Relaxed point defects in ZrMo3N6 (P63/mcm)

Each is one defect in a periodic cell, named by the atoms that it adds and removes. Nearby atoms may have rearranged, and its site needn't be the most stable one. Unless it was free, the lattice is the bulk crystal's, which may come from another functional.

One N vacancy (Mo24N47Zr8), relaxed in r2SCAN:
79
Lattice="-10.0459 0 0 5.0229 -8.7 0 0 0 10.7955" pbc="T T T"
N -5.737 -7.308 1.497
N -0.806 -7.321 1.504
N -3.332 -5.761 1.471
N 1.725 -5.77 1.475
N -0.883 -4.377 1.48
N -5.906 -4.323 1.48
N -3.298 -2.93 1.475
N 1.691 -2.939 1.471
N -5.829 -1.379 1.504
N -0.714 -1.392 1.497
N -3.334 0 1.467
Mo 0.921 -7.209 2.707
Mo -4.161 -7.06 2.721
Mo -1.646 -5.856 2.706
Mo -6.67 -5.806 2.709
Mo 0.79 -4.393 2.696
Mo -4.233 -4.307 2.696
Mo -1.647 -2.894 2.709
Mo -6.669 -2.844 2.706
Mo 0.862 -1.64 2.721
Mo -4.102 -1.491 2.707
Mo -1.681 0 2.71
Mo -6.596 0 2.773
N -8.465 0 3.407
N -0.752 -7.311 3.939
N 1.724 -5.764 3.93
N -0.888 -4.384 3.927
N -5.911 -4.316 3.927
N -3.299 -2.936 3.93
N -5.775 -1.389 3.939
N -3.327 0 3.935
N -5.817 -7.263 3.954
N -3.36 -5.74 3.953
N 1.663 -2.96 3.953
N -0.794 -1.437 3.954
Zr 2.515 -4.359 5.427
Zr -2.508 -4.341 5.427
Zr -4.944 0 5.452
Zr -0.142 0 5.47
N -4.231 -7.301 6.869
N 0.808 -7.278 6.875
N -1.712 -5.757 6.883
N 3.317 -5.753 6.877
N -4.14 -4.352 6.884
N 0.883 -4.348 6.884
N -6.735 -2.943 6.883
N -1.706 -2.947 6.877
N -4.215 -1.422 6.875
N 0.792 -1.399 6.869
N -6.654 0 6.869
N -1.659 0 6.85
Mo -0.885 -7.203 8.102
Mo 4.139 -7.178 8.075
Mo -3.389 -5.85 8.104
Mo 1.632 -5.849 8.105
Mo -0.785 -4.354 8.106
Mo -5.808 -4.346 8.106
Mo -3.391 -2.851 8.105
Mo 1.634 -2.85 8.104
Mo -5.908 -1.497 8.102
Mo -0.884 -1.522 8.075
Mo -8.316 0 8.099
Mo -3.338 0 8.09
N -4.253 -7.307 9.328
N 0.802 -7.292 9.324
N -1.713 -5.761 9.326
N 3.317 -5.76 9.324
N -4.14 -4.354 9.328
N 0.883 -4.346 9.328
N -6.736 -2.939 9.326
N -1.706 -2.94 9.324
N -4.221 -1.408 9.324
N 0.77 -1.393 9.328
N -6.666 0 9.335
N -1.691 0 9.291
Zr -0.233 0 10.643
Zr -7.523 -4.357 10.778
Zr -2.5 -4.343 10.778
Zr -4.991 0 10.777
